Relaxed point defects in FeNiSi2 (P21)

Each is one defect in a periodic cell, named by the atoms that it adds and removes. Nearby atoms may have rearranged, and its site needn't be the most stable one. Unless it was free, the lattice is the bulk crystal's, which may come from another functional.

As in place of one Fe atom (AsFe23Ni24Si48, net moment 1.2 μB), relaxed in r2SCAN:
96
Lattice="8.8082 -4.433 -0.0261 -0.0415 -4.433 8.8178 -8.7667 -4.433 -8.7917" pbc="T T T"
Si -1.468 -8.205 -8.468
Fe -5.024 -6.023 -8.311
Si -3.704 -7.376 -7.07
Ni -7.208 -5.122 -7.078
Si -0.622 -9.593 -6.245
Ni -1.52 -7.331 -6.185
Si -5.093 -5.153 -6.152
Fe -3.756 -8.212 -4.918
Fe -3.695 -3.804 -4.918
Si -7.246 -6.14 -4.837
Si -2.885 -5.982 -4.82
Si 1.635 -5.764 -4.807
As 0.559 -8.128 -4.588
Fe -0.593 -10.332 -3.968
Si -5.902 -8.204 -4.019
Si -1.485 -3.759 -4.027
Si -1.741 -8.153 -3.928
Si 3.101 -8.195 -3.945
Fe -0.57 -6.102 -3.893
Fe -5.065 -6.004 -3.9
Fe 3.771 -6.001 -3.924
Ni 1.574 -9.44 -2.684
Si -8.129 -7.343 -2.66
Ni -2.813 -5.103 -2.671
Ni -2.856 -9.578 -2.596
Si -3.77 -7.371 -2.622
Ni 1.597 -5.07 -2.613
Si -3.671 -2.918 -2.638
Si 0.683 -7.197 -2.333
Ni -5.973 -7.3 -1.758
Si 3.76 -5.161 -1.761
Ni -1.544 -2.881 -1.761
Si -5.083 -9.595 -1.74
Si -0.662 -9.575 -1.747
Ni -1.592 -7.29 -1.721
Ni 2.903 -7.316 -1.741
Si -5.06 -5.17 -1.726
Si -0.689 -5.124 -1.744
Fe -8.153 -8.232 -0.542
Fe -3.751 -8.24 -0.497
Fe -3.738 -3.8 -0.502
Fe 0.666 -3.802 -0.517
Fe 5.073 -3.806 -0.532
Si -2.897 -10.425 -0.365
Si 1.519 -10.417 -0.396
Fe 0.658 -8.257 -0.437
Si -2.902 -5.975 -0.367
Si 5.92 -5.984 -0.409
Si 1.515 -1.556 -0.431
Si 1.545 -5.966 -0.335
Si -5.906 -8.201 0.39
Si -1.523 -8.204 0.411
Si 2.905 -8.211 0.4
Si -1.505 -3.767 0.385
Si 2.9 -3.775 0.358
Fe -0.668 -10.461 0.498
Fe -5.054 -6.021 0.522
Fe -0.655 -6.019 0.513
Fe 3.753 -6.023 0.502
Fe -0.644 -1.597 0.472
Si 0.684 -11.861 1.633
Si 5.08 -7.372 1.738
Ni 5.962 -5.087 1.72
Si 0.665 -2.963 1.735
Ni 1.557 -9.56 1.774
Ni -2.857 -9.54 1.773
Si -3.742 -7.382 1.759
Si 0.662 -7.379 1.765
Ni -2.836 -5.088 1.762
Ni 1.558 -5.101 1.772
Si 3.759 -9.593 2.622
Ni -1.58 -7.319 2.645
Ni 2.832 -7.317 2.643
Ni 7.231 -7.298 2.622
Si 3.73 -5.179 2.637
Ni 2.855 -2.941 2.583
Ni 2.795 -11.747 2.674
Si -0.682 -9.609 2.654
Si -0.692 -5.169 2.652
Fe 0.615 -8.204 3.899
Fe 5.055 -8.225 3.879
Fe 0.619 -3.814 3.897
Si -2.897 -5.969 4.023
Si 1.49 -5.982 4.017
Si 5.893 -5.96 3.993
Si 2.892 -8.163 4.795
Si 7.28 -8.188 4.763
Fe -0.681 -6.014 4.913
Fe 3.727 -6.01 4.9
Ni 5.946 -9.521 6.142
Si 5.049 -7.379 6.14
Ni 1.538 -5.087 6.144
Si 0.647 -7.358 6.163
Ni 2.819 -7.32 7.042
Ni 7.224 -7.286 7.002
Si -0.704 -5.155 7.031

As in place of one Ni atom (AsFe24Ni23Si48, net moment 0.1 μB), relaxed in r2SCAN:
96
Lattice="8.8082 -4.433 -0.0261 -0.0415 -4.433 8.8178 -8.7667 -4.433 -8.7917" pbc="T T T"
Si -1.472 -8.201 -8.445
Fe -5.017 -6.018 -8.302
Si 0.649 -7.549 -7.088
Si -3.704 -7.386 -7.057
Ni -7.184 -5.143 -7.034
Ni -1.544 -7.344 -6.17
Si -5.048 -5.157 -6.151
Si -0.639 -9.61 -6.143
Fe -3.713 -8.237 -4.905
Fe 0.699 -8.233 -4.913
Fe -3.708 -3.806 -4.916
Si -7.264 -5.986 -4.766
Si -2.905 -6.023 -4.759
Si 1.537 -6.048 -4.657
Si -5.88 -8.203 -4.02
Si -1.481 -8.204 -4.013
Si 2.941 -8.21 -4.043
Si -1.494 -3.724 -3.98
Fe -0.623 -10.439 -3.886
Fe -5.037 -6.02 -3.888
Fe -0.651 -6.015 -3.865
Fe 3.763 -6.009 -3.933
Ni 1.584 -9.504 -2.661
Si -3.714 -2.931 -2.657
Ni -2.807 -9.535 -2.63
Si -8.111 -7.378 -2.636
Si -3.701 -7.386 -2.645
Si 0.674 -7.384 -2.616
Ni -2.821 -5.09 -2.648
Ni 1.585 -5.084 -2.614
Ni -5.913 -7.356 -1.788
Ni 2.847 -7.304 -1.762
Si -5.042 -5.159 -1.765
Si 3.754 -5.159 -1.771
Ni -1.546 -2.851 -1.761
Si -5.054 -9.607 -1.744
Si -0.655 -9.585 -1.73
Ni -1.539 -7.325 -1.748
Si -0.673 -5.142 -1.745
Si 1.567 -10.467 -0.521
Fe -8.14 -8.234 -0.495
Fe -3.731 -8.242 -0.504
Fe -3.719 -3.788 -0.523
Fe 0.665 -3.788 -0.516
Fe 5.071 -3.798 -0.534
Si -2.891 -10.42 -0.387
Fe 0.691 -8.265 -0.421
Si -2.88 -5.983 -0.399
Si 1.521 -5.967 -0.374
Si 5.927 -5.969 -0.408
Si 1.524 -1.548 -0.4
Si -5.913 -8.182 0.399
Si -1.519 -8.176 0.405
Si 2.976 -8.215 0.367
Si 2.907 -3.753 0.359
Si -1.498 -3.737 0.375
Fe -5.03 -6.012 0.483
Fe -0.674 -5.981 0.5
Fe 3.757 -6.018 0.498
Fe -0.645 -1.571 0.511
Fe -0.61 -10.438 0.579
Ni -2.9 -9.531 1.724
Si 5.099 -7.355 1.733
Ni -2.825 -5.077 1.74
Ni 5.974 -5.093 1.739
As 1.221 -9.43 1.778
Si -3.75 -7.374 1.753
Si 0.631 -7.122 1.838
Ni 1.585 -5.039 1.759
Si 0.668 -2.931 1.751
Ni 2.819 -11.732 2.63
Si 3.795 -9.592 2.585
Ni 7.239 -7.297 2.631
Si 3.744 -5.15 2.64
Ni 2.836 -2.878 2.639
Ni -1.599 -7.269 2.664
Ni 2.855 -7.295 2.664
Si -0.71 -5.103 2.666
Si -0.982 -9.559 2.808
Fe 0.613 -8.266 3.841
Fe 5.058 -8.225 3.877
Fe 0.647 -3.788 3.901
Si -2.911 -5.967 4.033
Si 1.508 -5.956 4.033
Si 5.906 -5.975 4.014
Si 2.878 -8.216 4.77
Si 7.287 -8.183 4.78
Fe -0.659 -6.004 4.916
Fe 3.735 -6.03 4.898
Ni 5.946 -9.522 6.143
Si 5.058 -7.376 6.146
Si 0.655 -7.367 6.157
Ni 1.549 -5.093 6.165
Ni 2.811 -7.318 7.032
Ni 7.224 -7.298 7.044
Si -0.696 -5.147 7.059

As in place of one Si atom (AsFe24Ni24Si47), relaxed in r2SCAN:
96
Lattice="8.8082 -4.433 -0.0261 -0.0415 -4.433 8.8178 -8.7667 -4.433 -8.7917" pbc="T T T"
Si -1.466 -8.194 -8.431
Fe -5.022 -6.014 -8.294
Si -3.699 -7.373 -7.055
Ni -7.217 -5.107 -7.017
Si -0.646 -9.594 -6.158
Ni -1.548 -7.3 -6.158
Si -5.034 -5.184 -6.112
Fe -3.729 -8.23 -4.911
Fe 0.673 -8.234 -4.914
Fe -3.722 -3.794 -4.904
Si -7.276 -5.98 -4.765
Si -2.868 -5.972 -4.777
Si 1.532 -5.974 -4.792
Si -5.893 -8.199 -4.016
Si -1.49 -8.191 -4.021
Si 2.919 -8.193 -4.028
Si -1.484 -3.758 -4.013
Fe -0.634 -10.448 -3.896
Fe -5.034 -6.015 -3.879
Fe -0.634 -6.012 -3.895
Fe 3.775 -6.015 -3.908
Ni -2.816 -9.525 -2.651
Ni 1.577 -9.513 -2.66
Si 0.685 -7.367 -2.656
Ni 1.584 -5.089 -2.655
Si -8.126 -7.377 -2.636
Si -3.711 -7.374 -2.649
Ni -2.821 -5.086 -2.639
Si -3.715 -2.939 -2.64
Si -5.037 -9.616 -1.781
Si -0.667 -9.585 -1.755
Ni -5.968 -7.291 -1.78
Ni -1.561 -7.304 -1.752
Ni 2.847 -7.304 -1.766
Si -0.663 -5.16 -1.752
Si 3.744 -5.158 -1.765
Ni -1.558 -2.871 -1.751
Si -5.065 -5.15 -1.742
Fe -8.14 -8.227 -0.485
Fe -3.742 -8.234 -0.509
Fe 0.649 -8.218 -0.514
Fe -3.751 -3.799 -0.496
Fe 0.652 -3.806 -0.512
Fe 5.06 -3.793 -0.525
Si -2.888 -10.412 -0.371
Si 1.494 -10.362 -0.41
Si -2.887 -5.969 -0.374
Si 1.513 -5.976 -0.386
Si 5.916 -5.975 -0.399
Si 1.487 -1.589 -0.397
As -5.912 -8.183 0.396
Si -1.507 -8.19 0.391
Si 2.893 -8.185 0.376
Si -1.511 -3.759 0.387
Si 2.893 -3.763 0.372
Fe -0.653 -10.445 0.512
Fe -5.054 -6.014 0.531
Fe -0.656 -6.014 0.516
Fe 3.752 -6.013 0.498
Fe -0.655 -1.582 0.513
Ni 1.562 -9.526 1.75
Si 5.071 -7.371 1.74
Ni 5.966 -5.086 1.739
Si 0.626 -11.796 1.79
Ni -2.848 -9.515 1.766
Si 0.671 -7.372 1.754
Si -3.684 -7.339 1.793
Ni -2.836 -5.082 1.772
Ni 1.563 -5.089 1.753
Si 0.661 -2.947 1.755
Si 3.722 -9.588 2.648
Ni 2.827 -7.306 2.64
Ni 7.23 -7.307 2.629
Si 3.723 -5.158 2.639
Ni 2.823 -2.877 2.641
Ni 2.827 -11.731 2.67
Si -0.686 -9.584 2.659
Ni -1.558 -7.302 2.669
Si -0.677 -5.154 2.659
Fe 0.639 -8.232 3.898
Fe 5.043 -8.233 3.883
Fe 0.639 -3.8 3.899
Si -2.905 -5.973 4.043
Si 1.494 -5.978 4.022
Si 5.898 -5.977 4.002
Si 2.876 -8.197 4.78
Si 7.281 -8.194 4.769
Fe -0.668 -6.012 4.927
Fe 3.734 -6.023 4.894
Si 5.055 -7.38 6.142
Ni 5.949 -9.521 6.155
Si 0.645 -7.379 6.162
Ni 1.546 -5.093 6.169
Ni 2.81 -7.311 7.046
Ni 7.212 -7.305 7.04
Si -0.702 -5.156 7.071
